Relaxed surfaces of Zr2N2Te (P63/mmc)

Miller indices refer to the conventional cell with roughly a = 3.7 Å, c = 13.8 Å. A slab's termination, or an adsorbate's site, needn't be the most stable one. Unless it was free, the lattice is the bulk crystal's, which may come from another functional.

A (0001) slab (8 N, 4 Te and 8 Zr atoms), relaxed in r2SCAN:
20
Lattice="3.7039 0 0 0 6.4153 0 0 0 29.0983" pbc="T T F"
Te 0 6.324 7.59
Zr 1.852 0.965 9.662
Zr 0 4.347 9.863
N 0 2.247 10.011
N 1.852 5.297 10.218
N 1.852 1.085 11.854
N 0 4.289 11.977
Zr 0 2.142 12.24
Zr 1.852 5.369 12.372
Te 1.852 3.219 14.534
Te 0 0.011 14.564
Zr 0 2.161 16.726
Zr 1.852 5.35 16.859
N 1.852 1.081 17.121
N 0 4.292 17.244
N 0 2.089 18.881
N 1.852 5.455 19.088
Zr 1.852 1.139 19.236
Zr 0 4.173 19.437
Te 1.852 3.117 21.508

A (0001) slab (4 N, 2 Te and 4 Zr atoms), relaxed in r2SCAN with the first 3 atoms held:
10
Lattice="3.7039 0 0 -1.8519 3.2077 0 0 0 26.8506" pbc="T T F"
N 1.852 1.069 11.906
Zr 0 2.138 12.302
Te 0 0 14.549
Te 0 0 7.448
Zr 1.852 1.069 9.706
N 0 2.138 10.192
Zr 0 2.138 16.683
N 1.852 1.069 17.126
N 0 2.138 19.08
Zr 1.852 1.069 19.153
